Relaxed structures: Cmcm Pd3S(001) on R-3m PtTe(0001)

8 cells of Pd3S(001) on 12 of PtTe(0001), with [310] along [2-1-10]; the film is strained by +4.9% and −1.6% in the plane and −3.3% along its normal. The learned potential PET-MAD placed the film on the substrate, for up to three pairs of terminations. DFT then relaxed up to 6 Å on each side of the interface, with the rest of the substrate held and the rest of the film rigid, and the same atoms of each slab alone.

The interface (96 Pd, 48 Pt, 32 S and 48 Te atoms), relaxed in r2SCAN+rVV10:
224
Lattice="-5.94 -10.2883 0 11.8799 -6.8589 0 0 0 38.4" pbc="T T F"
Te 3.954 -13.72 7.584
Te 7.914 -13.72 7.584
Te -1.986 -10.291 7.584
Te 1.974 -10.291 7.584
Te 5.934 -10.291 7.584
Te 9.894 -10.291 7.584
Te -0.006 -6.861 7.584
Te 3.954 -6.861 7.584
Te 7.914 -6.861 7.584
Te 11.874 -6.861 7.584
Te 1.974 -3.432 7.584
Te 5.934 -3.432 7.584
Pt 5.935 -14.863 8.819
Pt -0.005 -11.434 8.819
Pt 3.955 -11.434 8.819
Pt 7.915 -11.434 8.819
Pt -1.985 -8.004 8.819
Pt 1.975 -8.004 8.819
Pt 5.935 -8.004 8.819
Pt 9.895 -8.004 8.819
Pt -0.005 -4.575 8.819
Pt 3.955 -4.575 8.819
Pt 7.915 -4.575 8.819
Pt 1.975 -1.146 8.819
Pt 1.976 -12.576 10.306
Pt 5.936 -12.576 10.306
Pt -3.964 -9.147 10.306
Pt -0.004 -9.146 10.306
Pt 3.956 -9.146 10.306
Pt 7.916 -9.146 10.306
Pt -1.984 -5.717 10.306
Pt 1.976 -5.717 10.306
Pt 5.936 -5.717 10.306
Pt 9.896 -5.717 10.306
Pt -0.004 -2.288 10.306
Pt 3.956 -2.288 10.306
Te 3.956 -13.717 11.559
Te 7.916 -13.717 11.559
Te -1.984 -10.288 11.559
Te 1.976 -10.288 11.559
Te 5.936 -10.288 11.559
Te 9.896 -10.288 11.559
Te -0.004 -6.859 11.559
Te 3.956 -6.858 11.559
Te 7.916 -6.859 11.559
Te 11.876 -6.858 11.559
Te 1.976 -3.429 11.559
Te 5.936 -3.429 11.559
Te -2.004 -8.046 14.219
Te 5.936 -14.826 14.287
Te 0.026 -11.51 14.259
Te 3.961 -11.385 14.267
Te 7.886 -11.364 14.263
Te 1.983 -8.019 14.313
Te 5.925 -7.969 14.319
Te 0.007 -4.588 14.284
Te 4.001 -4.625 14.277
Te 1.996 -1.202 14.289
Te 2.038 -14.832 14.38
Te 9.926 -7.982 14.373
Pt 5.926 -12.543 15.528
Pt -4.003 -9.203 15.5
Pt -0.003 -9.204 15.473
Pt -2.025 -5.736 15.451
Pt 2.014 -5.713 15.538
Pt 3.983 -2.361 15.532
Pt 4.012 -15.983 15.62
Pt 2.039 -12.519 15.592
Pt 3.973 -9.124 15.581
Pt 7.899 -9.105 15.577
Pt 5.987 -5.704 15.593
Pt 0.022 -2.305 15.58
Pt 7.863 -13.792 16.938
Pt -2.023 -10.374 16.916
Pt -0.004 -6.894 16.879
Pt 0.047 -13.698 17.028
Pt 9.87 -10.298 16.976
Pt 4.009 -13.694 17.073
Pt 5.956 -10.27 17.069
Pt 1.986 -10.176 17.083
Pt 4.016 -6.835 17.06
Pt 7.958 -6.815 17.097
Pt 2.002 -3.465 17.057
Pt 0.023 -0.035 17.098
Te -1.979 -8.074 17.991
Te 7.939 -11.53 18.148
Te -0.071 -4.638 18.115
Te -0.018 -11.397 18.185
Te 3.963 -11.356 18.326
Te 5.974 -14.923 18.413
Te 1.979 -14.786 18.414
Te 9.843 -8.065 18.36
Te 6.019 -7.986 18.394
Te 1.968 -7.754 18.359
Te 4.06 -4.585 18.402
Te 2.077 -1.261 18.436
Pd 4 -13.557 19.946
Pd 2.414 -9.793 19.914
Pd 5.991 -5.782 19.99
Pd -0.164 -0.327 19.968
Pd -1.675 -11.843 20.14
Pd 7.284 -10.036 20.091
Pd -3.03 -7.58 20.215
Pd 1.301 -4.581 20.197
Pd 1.13 -7.27 20.917
Pd 9.133 -8.133 21.132
Pd 1.67 -14.176 21.39
S 9.279 -10.494 21.419
S 4.054 -9.048 21.423
S -1.11 -7.893 21.45
Pd -1.206 -5.514 21.357
S 0.246 -12.272 21.488
S 7.764 -6.27 21.514
Pd 3.993 -15.745 21.593
S 5.632 -13.296 21.574
Pd 7.759 -12.369 21.555
Pd 0.132 -9.844 21.632
Pd 6.237 -8.128 21.603
Pd -0.443 -2.73 21.599
Pd 3.791 -6.748 21.659
Pd 4.83 -3.915 21.663
Pd 6.722 -15.298 21.843
Pd 5.149 -11.028 21.799
S -4.724 -10.766 21.771
Pd -2.635 -9.858 21.781
S 2.732 -4.779 21.897
Pd 2.33 -2.482 21.897
Pd 2.369 -11.491 21.953
Pd 7.696 -10.047 23.045
Pd 2.399 -8.864 22.99
Pd 3.937 -13.344 23.096
Pd -2.7 -7.441 23.075
Pd 11.285 -7.252 23.125
Pd 6.183 -5.825 23.128
Pd 0.856 -4.701 23.137
Pd -1.277 -11.846 23.159
Pd 3.812 -10.773 24.537
Pd 4.674 -7.944 24.542
S 7.486 -14.087 24.61
Pd 0.1 -13.765 24.64
S 2.271 -12.837 24.609
Pd 6.161 -12.196 24.569
Pd 0.994 -10.905 24.604
S 6.012 -9.817 24.585
Pd -4.184 -9.617 24.589
Pd -1.38 -9.443 24.599
S 0.797 -8.524 24.597
Pd 7.487 -7.771 24.637
S 9.649 -6.847 24.649
Pd 2.315 -6.519 24.64
Pd -2.922 -5.167 24.614
Pd 3.217 -3.655 24.634
Pd 0.832 -2.23 24.634
Pd 5.331 -15.089 24.655
S -2.947 -11.55 24.687
Pd 9.883 -9.216 24.677
Pd -0.518 -6.64 24.703
S 4.499 -5.578 24.662
Pd 8.416 -4.927 24.678
S -0.761 -4.275 24.658
Pd 3.949 -13.165 26.15
Pd -1.249 -11.88 26.15
Pd 7.661 -10.165 26.15
Pd 2.464 -8.879 26.15
Pd -2.734 -7.593 26.15
Pd 11.374 -7.164 26.15
Pd 6.176 -5.878 26.15
Pd 0.979 -4.592 26.15
S 5.657 -13.446 27.638
S 0.459 -12.16 27.638
S -4.738 -10.874 27.638
S 9.369 -10.445 27.638
S 4.172 -9.159 27.638
S -1.026 -7.873 27.638
S 7.884 -6.158 27.638
S 2.687 -4.872 27.638
Pd 4.079 -15.555 27.688
Pd 6.869 -15.381 27.66
Pd 1.672 -14.095 27.66
Pd 7.792 -12.555 27.688
Pd 2.594 -11.269 27.688
Pd 5.384 -11.094 27.66
Pd -2.603 -9.983 27.688
Pd 0.187 -9.808 27.66
Pd 6.307 -8.268 27.688
Pd 9.097 -8.093 27.66
Pd 1.109 -6.982 27.688
Pd 3.899 -6.807 27.66
Pd -1.298 -5.521 27.66
Pd 4.822 -3.981 27.688
Pd -0.376 -2.695 27.688
Pd 2.414 -2.52 27.66
Pd 4.014 -13.171 29.198
Pd -1.183 -11.885 29.198
Pd 7.727 -10.17 29.198
Pd 2.529 -8.884 29.198
Pd -2.668 -7.598 29.198
Pd 11.439 -7.17 29.198
Pd 6.242 -5.884 29.198
Pd 1.044 -4.598 29.198
Pd 6.423 -12.297 30.434
Pd 1.226 -11.011 30.434
Pd -3.971 -9.725 30.434
Pd 10.136 -9.296 30.434
Pd 4.938 -8.01 30.434
Pd -0.259 -6.724 30.434
Pd 8.651 -5.009 30.434
Pd 3.454 -3.723 30.434
Pd 5.534 -15.067 30.499
Pd 0.336 -13.781 30.499
Pd 4.049 -10.781 30.499
Pd -1.149 -9.495 30.499
Pd 7.761 -7.78 30.499
Pd 2.564 -6.494 30.499
Pd -2.634 -5.208 30.499
Pd 1.079 -2.207 30.499
S 7.641 -14.191 30.853
S 2.444 -12.905 30.853
S -2.754 -11.619 30.853
S 6.156 -9.904 30.853
S 0.959 -8.618 30.853
S 9.869 -6.903 30.853
S 4.671 -5.617 30.853
S -0.526 -4.331 30.853

The strained slab of Cmcm Pd3S(001) alone (96 Pd and 32 S atoms), relaxed in r2SCAN+rVV10:
128
Lattice="-5.94 -10.2883 0 11.8799 -6.8589 0 0 0 24" pbc="T T F"
Pd -1.528 -11.912 6.565
Pd 11.177 -7.115 6.633
Pd 2.526 -9.763 6.707
Pd 5.618 -5.972 6.81
Pd 4.247 -11.859 6.868
Pd 0.378 -4.975 6.904
Pd 7.057 -11.013 6.967
Pd -3.123 -6.613 7.012
S 9.168 -10.29 7.607
S -1.429 -8.076 7.636
S 5.251 -13.717 7.657
S 2.483 -4.639 7.662
S 4.126 -8.773 7.829
S 7.632 -6.212 7.809
Pd 6.817 -15.372 7.937
S 0.201 -12.287 7.856
S -4.9 -10.826 7.929
Pd 6.358 -8.348 7.923
Pd -2.734 -9.962 7.976
Pd 0.082 -9.857 7.96
Pd -0.491 -2.644 8.05
Pd 3.872 -15.559 8.06
Pd 9.047 -8.011 8.06
Pd 2.289 -2.394 8.099
Pd 1.534 -14.159 8.202
Pd 3.342 -6.644 8.242
Pd 4.641 -3.922 8.22
Pd 0.461 -7.149 8.539
Pd 2.14 -11.5 8.747
Pd -1.686 -5.138 8.715
Pd 6.954 -12.79 8.943
Pd 5.056 -10.568 8.973
Pd 7.819 -10.128 9.514
Pd 2.466 -8.905 9.531
Pd -2.735 -7.672 9.536
Pd 1.043 -4.543 9.527
Pd 4.02 -13.206 9.557
Pd -1.309 -11.812 9.558
Pd 11.337 -7.119 9.565
Pd 6.094 -5.979 9.555
S 6.051 -9.771 11.028
Pd 8.394 -4.931 11.003
Pd 6.003 -3.502 11.047
Pd 5.294 -15.056 11.119
S 7.455 -14.08 11.074
S 2.262 -12.853 11.075
S -2.943 -11.519 11.13
Pd -4.229 -9.62 11.131
Pd -1.402 -9.48 11.119
Pd 9.912 -9.22 11.109
S 0.782 -8.566 11.07
Pd 4.651 -7.952 11.147
Pd 7.508 -7.79 11.104
S 9.674 -6.841 11.122
Pd -0.526 -6.647 11.133
Pd 2.315 -6.489 11.055
S 4.486 -5.536 11.118
S -0.675 -4.263 11.058
Pd 3.2 -3.626 11.096
Pd 0.835 -2.186 11.077
Pd 0.932 -10.941 11.197
Pd -2.926 -5.227 11.194
Pd 3.721 -10.8 11.289
Pd 6.125 -12.147 11.409
Pd 3.926 -13.172 12.645
Pd -1.271 -11.886 12.645
Pd 7.639 -10.171 12.645
Pd 2.441 -8.885 12.645
Pd -2.756 -7.599 12.645
Pd 11.351 -7.17 12.645
Pd 6.154 -5.884 12.645
Pd 0.956 -4.598 12.645
S 5.634 -13.452 14.133
S 0.437 -12.166 14.133
S -4.76 -10.88 14.133
S 9.347 -10.451 14.133
S 4.149 -9.165 14.133
S -1.048 -7.879 14.133
S 7.862 -6.165 14.133
S 2.664 -4.879 14.133
Pd 4.057 -15.562 14.183
Pd 6.847 -15.387 14.156
Pd 1.649 -14.101 14.156
Pd 7.769 -12.561 14.183
Pd 2.572 -11.275 14.183
Pd 5.362 -11.101 14.156
Pd -2.626 -9.989 14.183
Pd 0.164 -9.814 14.156
Pd 6.284 -8.274 14.183
Pd 9.074 -8.1 14.156
Pd 1.087 -6.988 14.183
Pd 3.877 -6.814 14.156
Pd -1.321 -5.528 14.156
Pd 4.799 -3.988 14.183
Pd -0.398 -2.701 14.183
Pd 2.392 -2.527 14.156
Pd 3.992 -13.178 15.693
Pd -1.206 -11.892 15.693
Pd 7.704 -10.177 15.693
Pd 2.507 -8.891 15.693
Pd -2.691 -7.605 15.693
Pd 11.417 -7.176 15.693
Pd 6.219 -5.89 15.693
Pd 1.022 -4.604 15.693
Pd 6.401 -12.303 16.929
Pd 1.204 -11.017 16.929
Pd -3.994 -9.731 16.929
Pd 10.114 -9.303 16.929
Pd 4.916 -8.017 16.929
Pd -0.281 -6.731 16.929
Pd 8.629 -5.016 16.929
Pd 3.431 -3.73 16.929
Pd 5.511 -15.074 16.994
Pd 0.314 -13.788 16.994
Pd 4.026 -10.787 16.994
Pd -1.171 -9.501 16.994
Pd 7.739 -7.786 16.994
Pd 2.541 -6.5 16.994
Pd -2.656 -5.214 16.994
Pd 1.056 -2.213 16.994
S 7.619 -14.197 17.348
S 2.421 -12.911 17.348
S -2.776 -11.625 17.348
S 6.134 -9.91 17.348
S 0.936 -8.624 17.348
S 9.846 -6.91 17.348
S 4.649 -5.624 17.348
S -0.549 -4.338 17.348

The interface (96 Pd, 48 Pt, 32 S and 48 Te atoms), relaxed in r2SCAN+rVV10:
224
Lattice="-5.94 -10.2883 0 11.8799 -6.8589 0 0 0 38.4" pbc="T T F"
Te 3.954 -13.72 7.357
Te 7.914 -13.72 7.357
Te -1.986 -10.291 7.357
Te 1.974 -10.291 7.357
Te 5.934 -10.291 7.357
Te 9.894 -10.291 7.357
Te -0.006 -6.861 7.357
Te 3.954 -6.861 7.357
Te 7.914 -6.861 7.357
Te 11.874 -6.861 7.357
Te 1.974 -3.432 7.357
Te 5.934 -3.432 7.357
Pt 5.935 -14.863 8.591
Pt -0.005 -11.434 8.591
Pt 3.955 -11.434 8.591
Pt 7.915 -11.434 8.591
Pt -1.985 -8.004 8.591
Pt 1.975 -8.004 8.591
Pt 5.935 -8.004 8.591
Pt 9.895 -8.004 8.591
Pt -0.005 -4.575 8.591
Pt 3.955 -4.575 8.591
Pt 7.915 -4.575 8.591
Pt 1.975 -1.146 8.591
Pt 1.976 -12.576 10.079
Pt 5.936 -12.576 10.079
Pt -3.964 -9.147 10.079
Pt -0.004 -9.146 10.079
Pt 3.956 -9.146 10.079
Pt 7.916 -9.146 10.079
Pt -1.984 -5.717 10.079
Pt 1.976 -5.717 10.079
Pt 5.936 -5.717 10.079
Pt 9.896 -5.717 10.079
Pt -0.004 -2.288 10.079
Pt 3.956 -2.288 10.079
Te 3.956 -13.717 11.332
Te 7.916 -13.717 11.332
Te -1.984 -10.288 11.332
Te 1.976 -10.288 11.332
Te 5.936 -10.288 11.332
Te 9.896 -10.288 11.332
Te -0.004 -6.859 11.332
Te 3.956 -6.858 11.332
Te 7.916 -6.859 11.332
Te 11.876 -6.858 11.332
Te 1.976 -3.429 11.332
Te 5.936 -3.429 11.332
Te 5.918 -14.959 14.11
Te 3.939 -11.507 14.132
Te 7.882 -11.519 14.073
Te -3.902 -11.407 14.066
Te 0.019 -11.393 14.095
Te 9.871 -8.059 14.053
Te -1.959 -8.003 14.076
Te 1.996 -8.001 14.124
Te 5.893 -8.049 14.053
Te 0.022 -4.573 14.096
Te 3.986 -4.553 14.068
Te 7.899 -4.593 14.081
Pt 5.923 -12.686 15.348
Pt -1.951 -12.558 15.331
Pt 7.868 -9.209 15.279
Pt 5.915 -5.762 15.306
Pt 9.855 -5.782 15.334
Pt -1.979 -5.728 15.33
Pt 2.027 -5.693 15.342
Pt 0.054 -2.251 15.282
Pt 1.94 -12.619 15.372
Pt 3.953 -9.212 15.354
Pt -3.922 -9.149 15.353
Pt 0.012 -9.125 15.378
Pt -1.944 -3.401 16.701
Pt 3.923 -13.798 16.837
Pt 5.932 -10.428 16.803
Pt -5.886 -10.256 16.812
Pt 3.982 -6.925 16.826
Pt 7.834 -6.934 16.792
Pt 0.053 -6.805 16.821
Pt 5.879 -3.505 16.831
Pt 2.027 -3.388 16.816
Pt -1.974 -10.295 16.873
Pt 1.983 -10.329 16.858
Pt -3.949 -6.892 16.863
Te 9.916 -7.976 17.858
Te -0.004 -11.52 18.014
Te 8.048 -11.421 17.988
Te 5.931 -8.194 18.03
Te -1.887 -7.985 18.018
Te 7.844 -4.686 18.027
Te 0.018 -4.468 17.998
Te 5.914 -14.823 18.148
Te 3.921 -11.526 18.125
Te -3.98 -11.416 18.114
Te 1.993 -8.022 18.058
Te 3.909 -4.688 18.1
Pd 5.282 -13.455 20.495
Pd 8.815 -10.538 20.54
S 10.457 -8.421 20.497
Pd 2.885 -12.069 20.634
Pd 0.011 -12.01 20.605
S 6.626 -11.42 20.635
S -3.738 -8.783 20.621
Pd -1.523 -7.812 20.629
Pd 1.321 -7.842 20.631
S 5.313 -6.954 20.64
Pd 7.461 -5.988 20.592
Pd 2.21 -4.954 20.61
Pd -0.221 -3.544 20.571
S 3.747 -2.658 20.582
Pd 0.816 -0.574 20.556
S 3.08 -14.419 20.722
Pd 6.412 -9.006 20.653
S 0.055 -5.92 20.707
Pd 4.976 -4.607 20.671
S 1.558 -10.183 20.77
Pd 3.674 -9.225 20.767
Pd 10.288 -6.028 20.777
Pd 7.987 -13.267 20.979
Pd -2.408 -10.612 20.978
Pd 8.738 -8.084 22.009
Pd 3.595 -6.787 22.13
Pd 2.052 -2.545 22.106
Pd 6.53 -15.351 22.195
Pd 1.356 -13.986 22.166
Pd 5.061 -11.083 22.215
Pd -1.588 -5.45 22.213
Pd -0.089 -9.71 22.258
Pd -1.599 -11.806 23.635
Pd 7.343 -10.061 23.645
Pd 4.985 -8.631 23.65
S 7.172 -7.694 23.639
Pd 11.009 -7.116 23.582
Pd 5.845 -5.794 23.613
Pd 8.645 -5.683 23.625
Pd 3.469 -4.37 23.649
Pd -1.732 -3.045 23.629
S 4.876 -15.02 23.734
Pd 3.627 -13.102 23.685
Pd 6.439 -12.948 23.694
S 8.606 -11.977 23.711
Pd 1.225 -11.666 23.715
S 3.388 -10.73 23.742
Pd -3.987 -10.398 23.661
S -1.812 -9.428 23.723
Pd 2.177 -8.78 23.702
Pd -3.049 -7.503 23.685
Pd -0.221 -7.346 23.701
S 1.953 -6.406 23.68
Pd 0.646 -4.505 23.683
S 5.632 -3.42 23.691
S 0.445 -2.139 23.668
Pd 6.586 -15.33 25.205
Pd 1.388 -14.044 25.205
Pd 5.101 -11.043 25.205
Pd -0.097 -9.757 25.205
Pd 8.813 -8.043 25.205
Pd 3.616 -6.756 25.205
Pd -1.582 -5.471 25.205
Pd 2.131 -2.47 25.205
S 3.084 -14.33 26.712
Pd 5.213 -13.426 26.706
Pd 8.001 -13.265 26.697
Pd 0.015 -12.14 26.706
Pd 2.804 -11.979 26.697
S 6.797 -11.329 26.712
Pd -2.393 -10.693 26.697
Pd 8.925 -10.425 26.706
S 1.599 -10.043 26.712
Pd 3.728 -9.139 26.706
Pd 6.516 -8.978 26.697
S -3.598 -8.757 26.712
S 10.509 -8.329 26.712
Pd -1.47 -7.853 26.706
Pd 1.319 -7.692 26.697
S 5.312 -7.043 26.712
Pd 7.44 -6.138 26.706
Pd 10.229 -5.977 26.697
S 0.114 -5.756 26.712
Pd 2.243 -4.852 26.706
Pd 5.032 -4.691 26.697
Pd -0.166 -3.405 26.697
S 3.827 -2.756 26.712
Pd 0.758 -0.565 26.706
Pd 6.586 -15.332 28.224
Pd 1.388 -14.046 28.224
Pd 5.101 -11.045 28.224
Pd -0.097 -9.759 28.224
Pd 8.813 -8.044 28.224
Pd 3.616 -6.758 28.224
Pd -1.581 -5.472 28.224
Pd 2.131 -2.471 28.224
Pd 3.778 -13.115 29.678
Pd 6.568 -12.957 29.652
Pd -1.419 -11.829 29.678
Pd 1.371 -11.671 29.652
Pd -3.827 -10.385 29.652
Pd 7.49 -10.115 29.678
Pd 2.293 -8.829 29.678
Pd 5.083 -8.67 29.652
Pd -2.904 -7.543 29.678
Pd -0.114 -7.384 29.652
Pd 11.203 -7.114 29.678
Pd 6.005 -5.828 29.678
Pd 8.796 -5.669 29.652
Pd 0.808 -4.542 29.678
Pd 3.598 -4.383 29.652
Pd -1.599 -3.097 29.652
S 4.941 -15.057 29.868
S 8.654 -12.057 29.868
S 3.456 -10.771 29.868
S -1.741 -9.485 29.868
S 7.169 -7.77 29.868
S 1.971 -6.484 29.868
S 5.684 -3.483 29.868
S 0.487 -2.197 29.868
Pd 6.79 -15.32 31.08
Pd 1.592 -14.034 31.08
Pd 5.305 -11.034 31.08
Pd 0.107 -9.747 31.08
Pd 9.017 -8.033 31.08
Pd 3.82 -6.747 31.08
Pd -1.378 -5.461 31.08
Pd 2.335 -2.46 31.08

The strained slab of Cmcm Pd3S(001) alone (96 Pd and 32 S atoms), relaxed in r2SCAN+rVV10:
128
Lattice="-5.94 -10.2883 0 11.8799 -6.8589 0 0 0 24" pbc="T T F"
S 2.801 -14.335 6.648
S 6.515 -11.312 6.648
S 1.302 -10.074 6.649
S -3.861 -8.707 6.644
S 10.202 -8.361 6.649
S 5.028 -7.021 6.649
S -0.198 -5.807 6.647
S 3.566 -2.699 6.646
Pd 4.904 -13.456 7.102
Pd 7.76 -13.189 7.133
Pd -0.267 -12.135 7.069
Pd 2.573 -11.931 7.134
Pd -2.655 -10.604 7.143
Pd 8.621 -10.433 7.082
Pd 3.403 -9.183 7.117
Pd 6.256 -8.907 7.14
Pd -1.744 -7.85 7.059
Pd 1.085 -7.658 7.133
Pd 7.121 -6.151 7.103
Pd 9.971 -5.922 7.148
Pd -0.42 -3.365 7.143
Pd 0.405 -0.616 7.145
Pd 1.882 -4.913 7.155
Pd 4.754 -4.605 7.15
Pd 6.464 -15.338 8.341
Pd 1.254 -14.045 8.349
Pd 2.01 -2.483 8.341
Pd 4.974 -11.055 8.354
Pd -0.235 -9.76 8.357
Pd 8.673 -8.049 8.357
Pd 3.49 -6.773 8.352
Pd -1.722 -5.477 8.361
Pd 3.57 -13.131 9.833
Pd 6.383 -12.962 9.84
Pd -1.63 -11.839 9.838
Pd 1.185 -11.674 9.842
Pd -4.012 -10.387 9.837
Pd 7.281 -10.124 9.842
Pd 2.084 -8.845 9.836
Pd 4.897 -8.675 9.843
Pd -3.115 -7.552 9.842
Pd -0.301 -7.388 9.844
Pd 10.995 -7.129 9.834
Pd 5.797 -5.836 9.839
Pd 8.611 -5.669 9.841
Pd 0.6 -4.557 9.837
Pd 3.413 -4.385 9.84
Pd -1.785 -3.1 9.844
S 4.858 -15.041 9.946
S 0.403 -2.182 9.946
S 8.561 -12.034 9.961
S 3.368 -10.754 9.954
S -1.832 -9.462 9.958
S 7.077 -7.748 9.96
S 1.884 -6.468 9.954
S 5.596 -3.461 9.953
Pd 6.569 -15.362 11.427
Pd 1.372 -14.076 11.427
Pd 5.084 -11.076 11.427
Pd -0.113 -9.79 11.427
Pd 8.797 -8.075 11.427
Pd 3.599 -6.789 11.427
Pd -1.598 -5.503 11.427
Pd 2.114 -2.502 11.427
S 3.068 -14.362 12.935
Pd 5.196 -13.458 12.928
Pd 7.985 -13.297 12.92
Pd -0.001 -12.172 12.928
Pd 2.788 -12.011 12.92
S 6.781 -11.362 12.935
Pd -2.41 -10.725 12.92
Pd 8.909 -10.457 12.928
S 1.583 -10.075 12.935
Pd 3.711 -9.171 12.928
Pd 6.5 -9.01 12.92
S -3.614 -8.79 12.935
S 10.493 -8.361 12.935
Pd -1.486 -7.885 12.928
Pd 1.303 -7.724 12.92
S 5.296 -7.075 12.935
Pd 7.424 -6.17 12.928
Pd 10.213 -6.01 12.92
S 0.098 -5.789 12.935
Pd 2.226 -4.885 12.928
Pd 5.015 -4.723 12.92
Pd -0.182 -3.438 12.92
S 3.811 -2.788 12.935
Pd 0.741 -0.598 12.928
Pd 6.57 -15.364 14.447
Pd 1.372 -14.078 14.447
Pd 5.085 -11.077 14.447
Pd -0.113 -9.791 14.447
Pd 8.797 -8.076 14.447
Pd 3.6 -6.79 14.447
Pd -1.598 -5.504 14.447
Pd 2.115 -2.504 14.447
Pd 3.762 -13.148 15.9
Pd 6.552 -12.989 15.875
Pd -1.436 -11.862 15.9
Pd 1.354 -11.703 15.875
Pd -3.843 -10.417 15.875
Pd 7.474 -10.147 15.9
Pd 2.277 -8.861 15.9
Pd 5.067 -8.702 15.875
Pd -2.921 -7.575 15.9
Pd -0.131 -7.416 15.875
Pd 11.187 -7.146 15.9
Pd 5.989 -5.86 15.9
Pd 8.779 -5.701 15.875
Pd 0.792 -4.574 15.9
Pd 3.582 -4.415 15.875
Pd -1.615 -3.129 15.875
S 4.925 -15.09 16.091
S 8.638 -12.089 16.091
S 3.44 -10.803 16.091
S -1.757 -9.517 16.091
S 7.153 -7.802 16.091
S 1.955 -6.516 16.091
S 5.668 -3.515 16.091
S 0.47 -2.229 16.091
Pd 6.773 -15.353 17.302
Pd 1.576 -14.067 17.302
Pd 5.288 -11.066 17.302
Pd 0.091 -9.78 17.302
Pd 9.001 -8.065 17.302
Pd 3.803 -6.779 17.302
Pd -1.394 -5.493 17.302
Pd 2.318 -2.492 17.302
